Relaxed structures from a DFT study of the reaction Si-O + H2O → Si-OH + H-O of one molecule with one Si-O bond in amorphous HfSiO4

They can include metastable forms, forms that only their symmetry keeps from distorting, and reference structures, such as a clean host or a free molecule. Many lattices were held, and may come from another functional. Learned potentials proposed many of the starting structures, and made any amorphous part.

A cell of the film with the gas or its products, at a minimum along the reaction's path (2 H, 18 Hf, 73 O and 18 Si atoms), relaxed in r2SCAN+rVV10:
111
Lattice="11.5174 -0.1137 0.3405 -0.1137 11.4599 0.1998 0.3405 0.1998 11.2879" pbc="T T T"
O 0.675 8.393 0.95
O 8.239 11.162 1.235
O 4.397 11.396 1.234
Hf 1.18 1.427 1.317
O 8.552 2.149 1.316
O 0.969 3.405 1.344
O 11.098 0.204 1.421
Si 8.49 3.819 1.499
Si 10.717 7.679 1.524
O 9.602 8.862 1.474
O 10.004 4.182 1.922
O 7.47 6.903 1.94
O 3.342 9.179 2.084
O 2.507 6.195 2.164
Hf 7.66 9.106 2.186
Si 4.407 10.313 2.442
Hf 1.865 8.058 2.485
O 5.846 9.653 2.604
Hf 9.604 0.471 2.69
Si 11.295 3.598 2.718
O 7.491 4.076 2.757
O 2.115 0.919 2.914
O 10.746 6.931 2.961
O 4.984 6.196 3.244
O 10.987 2.103 3.363
Si 3.421 5.839 3.438
Hf 6.899 6.136 3.715
O 8.16 10.621 3.712
O 0.972 9.287 3.75
O 11.488 4.65 3.927
O 4.083 11.046 3.866
O 7.788 8.084 4.055
Si 2.989 0.544 4.202
O 8.705 1.592 4.201
O 3.021 4.504 4.214
Si 10.462 5.901 4.214
O 8.897 5.459 4.348
O 2.879 7.155 4.398
O 10.823 11.22 4.634
Hf 7.902 3.475 4.799
O 6.295 4.62 4.91
Si 0.465 10.275 4.872
Hf 7.308 0.151 5.044
O 3.635 1.794 4.956
O 6.555 2.018 5.357
O 1.781 11.197 5.427
O 10.966 6.602 5.545
Hf 10.59 1.473 5.624
Si 7.579 8.252 5.66
O 0.878 2.252 5.788
O 9.78 3.383 5.841
O 3.956 9.027 5.832
Hf 2.517 3.527 5.869
O 6.707 6.915 5.881
Si 3.198 7.594 5.93
O 6.562 9.529 5.969
O 8.723 0.126 6.33
O 5.247 11.414 6.373
O 11.369 9.311 6.455
O 4.496 3.864 6.596
O 8.844 8.527 6.568
Hf 4.988 1.915 6.738
O 1.798 7.632 6.745
Si 5.069 9.837 6.668
Hf 5.852 5.302 6.84
O 4.083 6.553 6.828
O 7.771 4.257 6.879
O 1.821 4.873 7.049
O 11.089 0.228 7.178
Si 9.327 4.051 7.304
Hf 11.316 7.336 7.316
O 3.057 1.938 7.389
Hf 1.488 0.761 7.491
Hf 9.667 10.129 7.585
O 9.949 5.418 7.922
O 6.257 2.256 8.226
O 9.734 2.774 8.234
O 4.832 9.592 8.23
Hf 2.45 6.215 8.42
O 2.331 10.598 8.355
O 10.488 8.548 8.721
O 6.043 5.425 8.803
O 0.469 6.492 8.793
O 0.577 1.863 8.852
O 2.926 8.035 9.147
Si 3.378 9.558 9.069
O 8.754 10.351 9.305
Si 10.683 2.425 9.539
O 3.533 5.125 9.637
O 4.835 0.958 9.83
Si 5.969 2.105 9.799
O 8.688 7.037 9.88
Hf 10.3 5.702 10.02
Si 5.082 5.005 10.061
O 10.815 3.825 10.334
O 9.84 1.333 10.39
O 5.449 3.471 10.488
Hf 9.439 8.96 10.467
O 3.676 10.108 10.566
O 7.226 1.568 10.666
H 0.566 9.787 10.665
O 11.304 10.212 10.753
Si 3.887 11.604 11.135
O 2.602 0.9 11.17
O 5.528 6.013 11.253
Hf 7.339 6.734 11.342
Si 8.591 1.22 11.385
O 7.625 8.803 11.449
O 8.474 4.923 11.48
O 10.667 7.007 11.518
H 11.245 10.883 11.496

A cell of the film after the reaction (2 H, 18 Hf, 73 O and 18 Si atoms), relaxed in r2SCAN+rVV10:
111
Lattice="11.5174 -0.1137 0.3405 -0.1137 11.4599 0.1998 0.3405 0.1998 11.2879" pbc="T T T"
H 1.391 8.939 0.26
O 10.666 6.336 0.457
O 0.94 8.45 0.97
Si 10.859 7.775 1.164
O 8.239 11.117 1.182
O 0.908 3.411 1.309
O 9.506 8.696 1.316
O 4.233 11.34 1.282
Hf 1.139 1.444 1.357
O 8.473 2.102 1.355
O 11.077 0.205 1.549
Si 8.413 3.788 1.525
O 9.922 4.106 1.946
O 7.412 6.924 1.907
Hf 7.602 9.15 2.097
O 2.492 6.18 2.24
O 3.228 9.094 2.265
O 5.775 9.639 2.529
Si 4.304 10.253 2.487
Hf 9.558 0.532 2.708
Si 11.269 3.65 2.706
O 7.448 4.085 2.804
O 11.023 7.205 2.84
Hf 1.75 7.959 2.781
O 2.136 0.985 2.94
O 4.998 6.223 3.248
O 11.001 2.185 3.445
Si 3.461 5.825 3.462
Hf 6.918 6.203 3.71
O 8.08 10.694 3.684
O 11.504 4.814 3.794
O 0.989 9.431 3.831
O 4.076 11.06 3.904
Si 10.531 6.118 4.036
O 7.648 8.179 3.992
Si 3.009 0.606 4.221
O 8.686 1.666 4.223
O 3.075 4.496 4.245
O 8.963 5.677 4.191
O 2.903 7.128 4.476
O 10.782 11.297 4.695
Hf 7.892 3.537 4.81
Si 0.454 10.401 4.943
Hf 7.267 0.222 5.044
O 3.661 1.852 4.98
O 6.323 4.721 4.961
O 6.539 2.101 5.369
O 11.063 6.77 5.401
O 1.78 11.319 5.48
Hf 10.585 1.597 5.617
Si 7.532 8.358 5.6
O 0.878 2.356 5.803
O 9.791 3.528 5.772
Hf 2.531 3.582 5.911
O 6.736 6.997 5.923
O 3.931 9.081 5.858
Si 3.201 7.64 5.99
O 6.512 9.605 5.994
O 8.665 0.224 6.334
O 8.867 8.693 6.357
O 5.212 11.484 6.42
O 11.412 9.403 6.525
O 4.522 3.95 6.651
Si 5.028 9.908 6.704
Hf 4.991 1.99 6.761
O 1.787 7.679 6.767
O 7.798 4.325 6.912
Hf 5.887 5.383 6.89
O 4.097 6.631 6.913
O 11.079 0.316 7.147
O 1.791 4.944 7.054
Si 9.377 4.146 7.266
Hf 11.269 7.363 7.261
O 3.055 2.017 7.413
Hf 1.483 0.825 7.456
Hf 9.652 10.219 7.5
O 10.022 5.506 7.857
O 9.81 2.829 8.14
O 6.245 2.23 8.273
O 4.758 9.642 8.266
O 2.269 10.644 8.344
Hf 2.426 6.263 8.427
O 10.247 8.52 8.557
O 0.453 6.632 8.795
O 0.547 1.828 8.864
O 6.059 5.456 8.874
Si 3.293 9.608 9.079
O 2.817 8.095 9.201
O 8.784 10.503 9.247
Si 10.665 2.432 9.504
O 3.514 5.163 9.624
Si 5.912 2.071 9.834
H 0.359 8.581 9.789
O 4.791 0.907 9.86
O 8.779 7.006 10.025
Si 5.046 4.996 10.088
Hf 10.382 5.704 10.091
O 10.839 3.817 10.3
O 9.747 1.409 10.352
Hf 9.285 9.002 10.367
O 5.364 3.444 10.485
O 3.49 10.122 10.614
O 7.14 1.536 10.736
O 11.327 8.887 10.816
Si 3.893 0.162 10.966
O 2.531 0.978 11.156
O 5.467 5.968 11.314
Si 8.546 1.205 11.381
Hf 7.279 6.702 11.354
O 7.48 8.801 11.374
O 8.375 4.863 11.506

A cell of the film with the gas or its products, at a minimum along the reaction's path (2 H, 18 Hf, 73 O and 18 Si atoms), relaxed in r2SCAN+rVV10:
111
Lattice="11.5174 -0.1137 0.3405 -0.1137 11.4599 0.1998 0.3405 0.1998 11.2879" pbc="T T T"
O 10.709 6.164 0.467
O 9.541 8.494 0.841
O 8.235 10.861 0.832
O 0.584 8.439 0.96
O 4.495 11.421 1.204
Hf 1.288 1.58 1.277
O 8.539 1.939 1.324
O 11.084 0.605 1.426
Si 10.728 7.477 1.353
O 1 3.524 1.477
Si 8.438 3.637 1.528
H 10.497 9.941 1.893
O 9.931 3.96 2.022
O 7.513 6.955 2.007
Hf 7.706 9.225 2.117
O 2.465 6.369 2.186
O 3.227 9.385 2.206
Si 4.468 10.371 2.439
Hf 1.778 8.201 2.501
O 5.837 9.548 2.517
Si 11.295 3.664 2.833
O 7.428 3.919 2.761
O 10.051 9.919 2.767
Hf 9.753 0.611 2.885
O 2.18 0.92 2.865
O 10.552 7.143 2.955
O 4.931 6.377 3.285
H 10.75 9.512 3.373
Si 3.369 6.006 3.47
O 7.88 10.991 3.518
O 11.092 2.231 3.634
O 0.707 9.421 3.73
Hf 6.839 6.365 3.798
O 11.432 4.884 3.879
O 4.243 11.185 3.856
O 7.785 8.31 4.078
Si 3.068 0.624 4.166
O 2.979 4.664 4.242
Si 10.367 6.082 4.2
O 8.756 1.743 4.314
O 8.804 5.598 4.295
O 2.802 7.319 4.424
Hf 7.885 3.616 4.761
O 10.82 11.39 4.819
O 3.626 1.902 4.945
O 6.285 4.8 4.922
Hf 7.247 0.32 5.019
Si 0.475 10.418 4.962
O 6.506 2.168 5.321
O 1.865 11.246 5.394
O 10.851 6.767 5.559
Si 7.583 8.422 5.688
Hf 10.557 1.689 5.796
O 9.798 3.638 5.768
O 0.911 2.337 5.885
Hf 2.535 3.63 5.888
O 6.711 7.081 5.92
O 3.943 9.133 5.877
Si 3.152 7.711 5.97
O 6.562 9.68 6.015
O 5.317 0.072 6.203
O 8.701 0.235 6.298
O 4.509 3.982 6.612
O 8.884 8.646 6.559
O 11.412 9.449 6.552
Si 5.058 9.955 6.712
Hf 5.005 2.029 6.755
O 4.052 6.65 6.829
O 1.739 7.71 6.768
O 7.758 4.349 6.913
Hf 5.844 5.426 6.871
O 1.804 4.937 7.085
O 11.091 0.344 7.298
Si 9.336 4.177 7.265
O 3.094 2.048 7.42
Hf 11.228 7.476 7.359
Hf 1.533 0.857 7.511
Hf 9.624 10.3 7.576
O 9.934 5.513 7.937
O 9.889 2.784 8.018
O 6.316 2.31 8.21
O 4.832 9.681 8.269
Hf 2.397 6.3 8.443
O 2.339 10.676 8.375
O 5.986 5.492 8.847
O 0.411 6.619 8.787
O 10.35 8.708 8.799
O 0.637 1.898 8.916
O 2.932 8.101 9.143
Si 3.371 9.628 9.101
O 8.448 10.478 9.127
Si 10.686 2.396 9.453
O 3.475 5.192 9.66
O 4.926 0.903 9.763
Si 5.998 2.111 9.772
O 8.697 6.982 10.044
Si 5.017 5.002 10.081
Hf 10.324 5.676 10.074
O 9.788 1.301 10.224
O 10.735 3.78 10.258
Hf 8.955 9.027 10.324
O 5.354 3.441 10.427
O 3.651 10.15 10.611
O 7.244 1.632 10.675
Si 4.067 0.189 10.923
O 2.731 1.055 11.146
Si 8.611 1.1 11.3
O 5.486 5.903 11.349
O 7.301 8.694 11.42
O 8.434 4.796 11.544
Hf 7.294 6.613 11.48

A cell of the film after the reaction (2 H, 18 Hf, 73 O and 18 Si atoms), relaxed in r2SCAN+rVV10:
111
Lattice="11.5174 -0.1137 0.3405 -0.1137 11.4599 0.1998 0.3405 0.1998 11.2879" pbc="T T T"
H 10.541 10.343 0.606
O 0.763 8.45 0.878
O 4.43 0.005 1.09
Hf 1.14 1.429 1.34
O 0.942 3.403 1.349
O 8.215 11.169 1.268
O 8.514 2.158 1.395
Si 10.712 8.056 1.414
O 11.037 0.222 1.484
Si 8.475 3.832 1.573
O 9.996 4.18 1.963
O 7.472 6.999 1.983
O 2.541 6.232 2.204
Hf 7.549 9.225 2.174
O 3.215 9.26 2.217
Hf 1.755 8.041 2.498
O 9.738 9.038 2.516
Si 4.313 10.37 2.489
O 5.743 9.663 2.553
Si 11.301 3.62 2.75
Hf 9.569 0.488 2.78
O 7.486 4.125 2.826
O 10.95 6.976 2.829
O 2.133 0.982 2.927
O 5.001 6.274 3.297
O 11.004 2.132 3.429
H 9.899 8.733 3.426
Si 3.441 5.916 3.492
O 0.873 9.346 3.727
Hf 6.911 6.239 3.761
O 7.967 10.771 3.753
O 11.51 4.696 3.931
O 4.116 11.149 3.917
Si 10.536 6.014 4.113
O 7.598 8.229 4.066
Si 2.999 0.637 4.229
O 8.706 1.7 4.246
O 3.042 4.577 4.268
O 8.952 5.611 4.296
O 2.884 7.209 4.464
O 10.77 11.252 4.691
Hf 7.922 3.582 4.853
Si 0.478 10.337 4.883
O 3.612 1.887 5.014
O 6.327 4.736 4.98
Hf 7.265 0.285 5.129
O 6.55 2.154 5.433
O 1.782 11.268 5.422
O 11.03 6.723 5.465
Hf 10.601 1.578 5.636
Si 7.512 8.385 5.675
O 0.884 2.357 5.833
O 9.803 3.488 5.878
Hf 2.509 3.642 5.926
O 3.961 9.109 5.875
O 6.729 7.018 5.974
Si 3.221 7.665 5.983
O 6.542 9.654 6.096
O 5.317 0.071 6.234
O 8.749 0.265 6.344
O 8.886 8.681 6.385
O 11.436 9.363 6.484
O 4.492 3.977 6.646
Si 5.028 9.953 6.74
Hf 4.97 2.031 6.803
O 1.828 7.711 6.811
O 7.811 4.387 6.938
Hf 5.869 5.4 6.908
O 4.108 6.643 6.9
O 1.78 5.007 7.085
O 11.12 0.312 7.177
Si 9.365 4.156 7.343
Hf 11.363 7.336 7.287
Hf 1.482 0.872 7.536
O 3.045 2.063 7.459
Hf 9.704 10.209 7.465
O 10.05 5.51 7.935
O 6.247 2.334 8.291
O 9.729 2.874 8.282
O 4.768 9.714 8.293
O 2.268 10.688 8.424
Hf 2.458 6.3 8.5
O 10.423 8.542 8.611
O 0.544 1.935 8.906
O 6.015 5.459 8.874
O 0.482 6.598 8.919
Si 3.319 9.645 9.137
O 8.697 10.415 9.136
O 2.924 8.107 9.202
Si 10.658 2.516 9.596
O 3.517 5.186 9.718
O 8.574 6.962 9.806
O 4.818 1.008 9.872
Si 5.954 2.151 9.861
Si 5.066 5.043 10.136
Hf 10.313 5.817 10.084
Hf 9.257 8.924 10.23
O 9.815 1.418 10.445
O 10.799 3.93 10.371
O 5.431 3.509 10.565
O 3.645 10.172 10.631
O 7.202 1.589 10.727
Si 3.955 0.213 10.974
O 2.558 0.983 11.161
O 5.538 6.038 11.333
Si 8.574 1.254 11.444
Hf 7.359 6.709 11.411
O 7.647 8.826 11.471
O 8.451 4.928 11.554
O 10.344 7.246 11.612
O 10.615 9.648 11.554

A cell of the film after the reaction (2 H, 18 Hf, 73 O and 18 Si atoms), relaxed in r2SCAN+rVV10:
111
Lattice="11.5174 -0.1137 0.3405 -0.1137 11.4599 0.1998 0.3405 0.1998 11.2879" pbc="T T T"
O 0.656 8.361 0.935
O 4.393 -0.027 1.089
O 9.584 8.941 1.184
O 8.204 11.182 1.203
O 8.546 2.156 1.307
O 11.133 0.319 1.45
Hf 1.174 1.563 1.366
O 0.958 3.536 1.388
Si 10.672 7.722 1.406
Si 8.46 3.821 1.491
O 9.958 4.216 1.925
O 7.469 6.902 1.886
O 3.392 9.142 2.078
Hf 7.668 9.133 2.137
O 2.426 6.237 2.265
Hf 1.844 8.116 2.475
O 5.88 9.741 2.531
Si 4.398 10.318 2.462
Hf 9.602 0.519 2.636
Si 11.265 3.702 2.74
O 7.449 4.077 2.738
O 2.132 0.918 2.913
O 10.501 7.019 2.857
O 4.973 6.205 3.159
O 11.008 2.203 3.401
Si 3.423 5.926 3.489
O 8.234 10.6 3.642
Hf 6.879 6.149 3.678
O 0.944 9.302 3.764
O 11.434 4.801 3.905
O 4.068 10.993 3.916
O 7.827 8.072 3.955
Si 2.978 0.527 4.212
O 8.707 1.622 4.156
Si 10.359 6.016 4.153
O 3.02 4.611 4.305
O 8.839 5.462 4.346
O 3.015 7.3 4.432
O 10.827 11.263 4.603
Hf 7.846 3.483 4.771
O 3.648 1.78 4.948
O 6.238 4.639 4.888
Si 0.435 10.313 4.87
Hf 7.29 0.122 4.969
O 6.501 2.002 5.238
O 1.757 11.211 5.438
Hf 10.572 1.526 5.546
O 10.874 6.768 5.455
Si 7.52 8.325 5.546
O 6.463 9.583 5.584
O 0.872 2.3 5.763
O 9.722 3.393 5.849
O 6.675 6.949 5.767
Hf 2.541 3.541 5.894
Si 3.227 7.678 5.999
O 3.978 9.092 6.161
O 8.675 0.142 6.28
O 8.764 8.642 6.479
O 11.328 9.378 6.471
O 4.5 3.86 6.636
O 5.492 11.394 6.602
Hf 5.012 1.896 6.673
O 1.762 7.631 6.707
Hf 5.822 5.356 6.814
O 7.705 4.292 6.856
O 4.044 6.557 6.875
Si 5.258 9.79 6.896
O 10.992 0.315 7.14
O 1.813 4.835 7.106
Si 9.26 4.109 7.276
Hf 11.27 7.388 7.26
O 3.09 1.82 7.382
Hf 1.363 0.863 7.47
Hf 9.603 10.176 7.557
O 9.916 5.493 7.825
O 6.216 8.862 7.874
O 6.234 2.172 8.216
O 9.607 2.91 8.31
Hf 2.399 6.247 8.403
O 4.25 10.28 8.376
O 1.658 10.584 8.565
O 0.421 6.523 8.734
O 10.381 8.525 8.694
O 0.515 2.025 8.788
O 5.958 5.37 8.8
H 5.921 8.756 8.786
H 4.65 11.034 8.894
O 2.854 8.137 9.123
Si 2.852 9.715 9.216
O 8.786 10.407 9.336
Si 10.618 2.523 9.548
O 3.44 5.169 9.656
O 4.899 0.764 9.848
Si 5.932 2.042 9.776
O 8.542 6.972 9.827
Hf 10.247 5.727 9.933
Si 4.984 4.934 10.041
O 9.819 1.386 10.371
O 5.266 3.364 10.415
O 10.794 3.899 10.374
Hf 9.25 8.853 10.404
O 7.197 1.617 10.681
O 3.221 10.278 10.699
Si 3.87 0.258 11.012
O 2.679 1.306 11.163
O 5.457 5.881 11.274
Hf 7.246 6.644 11.344
Si 8.576 1.239 11.364
O 10.605 7.035 11.407
O 7.472 8.753 11.377
O 8.412 4.888 11.459

A cell of the film with the gas or its products, at a minimum along the reaction's path (2 H, 18 Hf, 73 O and 18 Si atoms), relaxed in r2SCAN+rVV10:
111
Lattice="11.572 0.3556 0.354 0.3579 11.0321 -0.2844 0.3497 -0.2862 11.2527" pbc="T T T"
O 1.359 0.344 0.051
O 5.491 1.209 0.231
Si 7.075 7.13 0.237
O 8.386 11.168 0.152
Hf 3.564 0.768 0.269
O 5.418 7.424 0.28
O 10.583 9.481 0.339
Si 7.041 1.458 0.64
H 7.372 9.895 0.56
O 4.187 10.004 0.715
O 11.458 3.974 0.836
O 2.713 4.395 0.974
O 6.804 9.252 1.03
Si 9.691 10.706 1.031
O 10.38 0.887 1.51
Si 11.07 5.447 1.499
Hf 0.355 1.638 1.66
O 2.525 1.802 1.731
O 1.466 9.163 1.696
O 7.61 6.853 1.761
O 0.765 5.822 1.881
H 7.006 9.347 1.973
O 7.09 1.839 2.22
Si 2.222 5.237 2.244
O 7.533 4.333 2.269
O 9.035 10.217 2.43
O 9.839 5.551 2.497
O 5.066 3.503 2.711
Si 8.24 5.704 2.687
O 3.307 6.278 2.866
Si 6.644 3.207 2.992
Si 0.989 9.777 3.112
O 0.698 0.384 3.324
Hf 3.512 2.491 3.261
O 11.356 3.266 3.379
O 4.478 0.788 3.527
O 2.13 4.18 3.491
O 11.114 9.487 3.752
Si 9.6 10.01 3.943
O 8.076 5.926 4.285
Si 3.318 6.306 4.506
O 6.878 3.223 4.584
O 8.773 8.78 4.608
O 1.761 9.575 4.551
Hf 0.501 3.483 4.739
O 2.309 2.231 4.946
O 1.816 6.738 4.985
O 9.212 0.331 5.087
Si 4.68 0.443 5.088
O 4.177 7.603 5.074
O 6.378 10.628 5.165
O 4.101 5.165 5.423
O 3.744 10.74 5.384
O 10.861 5.351 5.707
O 4.819 1.977 5.792
Hf 1.418 0.492 5.864
Hf 8.773 5.385 5.997
O 11.416 2.262 6.119
Si 8.338 8.366 6.116
O 6.822 7.796 6.198
Hf 2.67 8.641 6.159
O 8.821 3.415 6.42
Hf 6.581 3.083 6.548
O 1.565 4.373 6.476
Hf 3.268 3.235 6.619
Hf 0.532 6.169 6.57
Si 7.12 10.829 6.602
Hf 9.585 1.46 6.707
Hf 5.275 6.716 6.656
O 9.307 7.211 6.729
O 7.408 1.268 6.841
O 0.665 8.259 6.806
O 8.306 9.783 6.923
O 6.841 5.247 6.953
O 11.378 11.068 7.001
O 2.163 10.302 7.197
O 2.338 1.7 7.439
O 2.552 6.804 7.402
O 4.408 8.676 7.44
O 4.881 3.7 7.655
O 6.028 10.788 7.78
Si 11.607 9.851 8.092
Si 5.03 9.755 8.498
O 4.876 6.327 8.616
O 9.293 1.519 8.686
O 7.26 3.208 8.669
O 11.328 6.066 8.742
O 10.37 9.043 8.764
O 0.798 10.051 9.131
Hf 1.73 0.669 9.151
Hf 6.122 4.796 9.216
O 0.463 2.144 9.262
Hf 2.852 6.512 9.288
O 3.952 10.706 9.285
Si 8.598 2.705 9.502
O 9.622 3.952 9.656
O 5.769 8.966 9.705
O 2.216 4.602 9.757
O 1.138 7.439 9.88
Hf 11.486 4.325 9.998
Hf 10.518 7.635 10.129
O 3.063 2.108 10.337
O 4.744 4.157 10.401
O 7.319 5.479 10.571
O 3.44 7.996 10.567
Si 3.258 3.671 10.673
O 8.636 7.581 10.653
O 8.059 2.309 10.976
Hf 1.493 9.101 11.005
Si 4.983 8.458 11.064
O 11.057 5.939 11.367

A cell of the film with the gas or its products, at a minimum along the reaction's path (2 H, 18 Hf, 73 O and 18 Si atoms), relaxed in r2SCAN+rVV10:
111
Lattice="11.572 0.3556 0.354 0.3579 11.0321 -0.2844 0.3497 -0.2862 11.2527" pbc="T T T"
Si 7.326 7.197 0.054
O 8.279 11.246 0.123
Hf 3.499 0.761 0.187
O 5.399 1.276 0.24
O 10.319 9.424 0.268
O 6.067 8.134 0.526
O 4.106 9.951 0.493
Si 6.968 1.539 0.565
O 11.53 3.948 0.716
O 2.737 4.393 0.874
Si 9.504 10.678 0.992
O 10.479 0.639 1.385
Si 11.134 5.408 1.417
O 8.114 6.958 1.455
Hf 0.355 1.653 1.624
O 1.393 9.316 1.57
O 2.484 1.782 1.7
O 0.788 5.764 1.872
O 7.122 2.048 2.103
O 7.293 4.635 2.15
Si 2.275 5.204 2.168
O 9.861 5.305 2.358
H 6.068 8.135 2.408
O 8.909 10.248 2.418
Si 8.329 5.791 2.542
O 4.987 3.501 2.644
O 3.354 6.258 2.775
Si 6.586 3.383 2.871
Si 0.949 9.83 3.031
Hf 3.527 2.396 3.244
O 0.634 0.445 3.328
O 11.369 3.304 3.295
O 6.199 7.899 3.34
O 2.19 4.143 3.413
O 4.394 0.625 3.464
H 6.983 8.393 3.62
O 11.067 9.557 3.674
Si 9.556 10.081 3.902
O 8.256 6.061 4.138
O 6.89 3.38 4.449
Si 3.355 6.285 4.411
O 1.786 9.605 4.418
O 8.775 8.858 4.633
Hf 0.527 3.542 4.658
O 2.268 2.216 4.877
O 1.842 6.711 4.871
Si 4.64 0.385 5.042
O 9.166 0.43 4.99
O 4.154 7.605 5.002
O 6.365 10.64 5.164
O 4.135 5.163 5.343
O 3.711 10.727 5.434
O 4.788 2.005 5.573
O 10.889 5.4 5.635
Hf 1.342 0.508 5.763
Hf 8.803 5.461 5.874
O 11.405 2.343 6.038
Hf 2.673 8.64 6.034
O 6.885 7.899 6.248
Si 8.402 8.451 6.165
O 8.824 3.483 6.269
Hf 6.596 3.153 6.394
O 1.603 4.394 6.385
Hf 3.27 3.231 6.521
Hf 0.575 6.242 6.468
Hf 5.324 6.775 6.507
O 0.629 8.313 6.535
Hf 9.57 1.548 6.609
Si 7.121 10.887 6.588
O 9.355 7.251 6.711
O 7.381 1.339 6.782
O 6.839 5.292 6.763
O 11.36 11.139 6.808
O 8.355 9.892 6.933
O 1.971 10.234 7.172
O 2.359 1.656 7.322
O 4.385 8.713 7.326
O 2.473 6.911 7.356
O 4.914 3.629 7.55
O 6.019 10.835 7.755
Si 11.769 9.964 7.915
O 4.809 6.26 8.378
Si 5 9.767 8.402
O 7.341 3.363 8.518
O 9.333 1.642 8.591
O 10.582 9.053 8.627
O 11.47 6.128 8.699
O 0.476 2.248 9.047
Hf 1.716 0.755 9.067
Hf 6.055 4.811 9.075
O 3.898 10.687 9.194
Hf 2.852 6.577 9.267
Si 8.605 2.802 9.415
O 12.199 10.671 9.425
O 5.742 8.907 9.549
O 9.624 4.041 9.69
O 2.267 4.646 9.672
Hf 11.524 4.377 9.915
O 1.298 7.749 9.93
Hf 10.637 7.656 9.971
O 3.045 2.121 10.237
O 4.797 4.052 10.299
O 8.728 7.582 10.287
O 7.084 5.654 10.498
Si 3.284 3.679 10.581
O 3.967 7.312 10.709
O 7.947 2.351 10.822
Si 5.125 8.409 10.988
Hf 1.045 9.448 11
O 1.652 0.216 11.217
O 11.183 5.988 11.314

A cell of the film after the reaction (2 H, 18 Hf, 73 O and 18 Si atoms), relaxed in r2SCAN+rVV10:
111
Lattice="11.572 0.3556 0.354 0.3579 11.0321 -0.2844 0.3497 -0.2862 11.2527" pbc="T T T"
Hf 0.885 9.777 -0.121
Si 4.222 8.591 0.022
Hf 3.401 0.719 0.227
O 7.337 8.85 0.157
O 3.11 9.804 0.168
O 10.414 9.4 0.313
O 8.05 0.25 0.434
O 5.366 0.946 0.421
Si 6.928 1.416 0.649
O 11.582 3.919 0.845
O 2.752 4.348 0.961
Si 9.584 10.637 1.043
H 5.998 8.813 1.328
O 5.057 8.56 1.388
O 10.53 0.623 1.494
Si 11.256 5.407 1.54
O 7.934 6.921 1.567
Hf 0.332 1.659 1.743
O 2.497 1.666 1.831
O 1.172 9.245 1.777
O 0.856 5.696 2.108
O 7.094 1.934 2.179
O 7.396 4.485 2.212
Si 2.36 5.138 2.29
O 9.89 5.401 2.344
O 8.979 10.247 2.476
Si 8.332 5.735 2.572
O 5.016 3.432 2.717
O 3.455 6.189 2.861
Si 6.615 3.285 2.955
Si 0.836 9.824 3.224
Hf 3.574 2.31 3.348
O 11.334 3.339 3.394
O 0.573 0.443 3.484
O 2.271 4.052 3.507
O 4.455 0.55 3.628
O 10.985 9.591 4.028
Si 9.451 10.108 4.024
O 8.211 6.025 4.161
O 6.893 3.291 4.54
Si 3.439 6.314 4.484
O 1.799 9.612 4.531
Hf 0.559 3.508 4.745
O 8.621 8.882 4.68
O 1.916 6.741 4.905
O 2.285 2.16 4.965
O 4.261 7.64 5.04
O 9.012 0.473 5.104
Si 4.659 0.364 5.219
O 4.194 5.192 5.434
O 6.343 10.631 5.446
O 3.719 10.699 5.581
O 4.793 1.998 5.693
O 10.925 5.384 5.724
Hf 1.329 0.501 5.846
Hf 8.817 5.449 5.899
O 11.395 2.339 6.15
Hf 2.742 8.668 6.123
Si 8.348 8.447 6.215
O 8.823 3.465 6.348
O 1.67 4.389 6.398
O 6.831 7.922 6.411
Hf 6.63 3.169 6.509
Hf 0.676 6.223 6.491
Hf 3.312 3.215 6.624
Hf 5.305 6.735 6.639
Hf 9.553 1.532 6.727
O 9.317 7.236 6.707
O 0.715 8.285 6.662
O 6.853 5.305 6.767
Si 7.154 10.855 6.839
O 11.338 11.113 6.892
O 8.428 9.872 7.025
O 7.331 1.346 7.055
O 1.96 10.248 7.248
O 2.612 6.863 7.331
O 2.374 1.67 7.405
O 4.399 8.694 7.493
O 4.953 3.642 7.673
Si 11.784 9.947 8.002
O 6.199 10.616 8.114
O 4.789 6.217 8.514
O 7.453 3.548 8.638
Si 4.976 9.699 8.623
O 9.338 1.677 8.716
O 10.592 9.012 8.679
O 11.761 6.112 8.802
Hf 1.687 0.759 9.124
O 0.494 2.289 9.071
O 0.639 10.295 9.158
O 3.894 10.78 9.186
Hf 6.058 4.847 9.272
Hf 2.792 6.46 9.277
Si 8.587 2.796 9.576
O 2.39 4.51 9.697
O 1.434 7.829 9.942
O 5.435 8.849 9.948
O 9.641 3.945 10.047
Hf 10.911 7.662 10.044
Hf 11.54 4.361 10.058
O 9.197 6.807 10.243
O 3.122 2.07 10.358
O 4.933 3.902 10.488
O 6.802 6.059 10.617
H 7.353 9.039 10.637
Si 3.381 3.629 10.689
O 7.704 2.274 10.841
O 3.807 6.949 10.905
O 1.546 0.393 11.252
Si 7.967 6.955 11.262
O 11.53 6.006 11.428
